Relaxed structures: I4/mmm TiAl3(112) on C2/m Al2O3(100)

3 cells of TiAl3(112) on 5 of Al2O3(100), with [1-10] along [001]; the film is strained by +4.0% and −4.3% in the plane and +0.5% along its normal. The learned potential PET-MAD placed the film on the substrate, for up to three pairs of terminations. DFT then relaxed up to 6 Å on each side of the interface, with the rest of the substrate held and the rest of the film rigid, and the same atoms of each slab alone.

The strained slab of I4/mmm TiAl3(112) alone (54 Al and 18 Ti atoms), relaxed in r2SCAN+rVV10:
72
Lattice="0 5.6097 0 -14.5143 0 0 0 0 25.6" pbc="T T F"
Al -10.258 2.842 6.977
Al -5.42 2.842 6.977
Al -0.582 2.842 6.977
Ti -10.133 0.037 7.113
Ti -5.295 0.037 7.113
Ti -0.457 0.037 7.113
Al -12.591 1.398 7.074
Al -7.753 1.399 7.074
Al -2.915 1.398 7.074
Al -12.592 4.286 7.074
Al -7.754 4.286 7.074
Al -2.916 4.286 7.074
Al -11.148 1.436 9.339
Al -6.31 1.437 9.339
Al -1.472 1.436 9.339
Ti -13.572 2.841 9.334
Ti -8.734 2.842 9.334
Ti -3.896 2.841 9.334
Al -11.148 4.246 9.34
Al -6.31 4.246 9.34
Al -1.472 4.246 9.34
Al -13.555 0.036 9.377
Al -8.716 0.037 9.377
Al -3.878 0.036 9.377
Al -12.156 2.842 11.649
Al -7.318 2.842 11.649
Al -2.479 2.842 11.649
Ti -12.153 0.035 11.651
Ti -7.314 0.035 11.651
Ti -2.476 0.035 11.651
Al -9.732 1.432 11.652
Al -4.894 1.432 11.652
Al -0.056 1.432 11.652
Al -9.733 4.251 11.653
Al -4.895 4.251 11.653
Al -0.057 4.251 11.653
Al -10.777 0.037 13.943
Al -5.939 0.037 13.943
Al -1.101 0.037 13.943
Al -13.192 1.446 13.947
Al -8.354 1.446 13.947
Al -3.516 1.446 13.947
Ti -10.774 2.84 13.945
Ti -5.936 2.84 13.945
Ti -1.098 2.84 13.945
Al -13.192 4.237 13.946
Al -8.354 4.237 13.946
Al -3.515 4.237 13.946
Ti -14.192 0.036 16.232
Ti -9.354 0.036 16.232
Ti -4.516 0.036 16.232
Al -11.777 1.429 16.243
Al -6.939 1.429 16.243
Al -2.101 1.429 16.243
Al -14.205 2.842 16.208
Al -9.367 2.842 16.208
Al -4.529 2.842 16.208
Al -11.778 4.255 16.243
Al -6.94 4.255 16.243
Al -2.102 4.255 16.243
Al -10.314 1.471 18.518
Al -5.476 1.471 18.518
Al -0.637 1.471 18.518
Ti -12.79 2.839 18.487
Ti -7.951 2.839 18.487
Ti -3.113 2.839 18.487
Al -10.314 4.21 18.517
Al -5.476 4.21 18.517
Al -0.638 4.21 18.517
Al -12.67 0.036 18.593
Al -7.832 0.036 18.593
Al -2.994 0.036 18.593
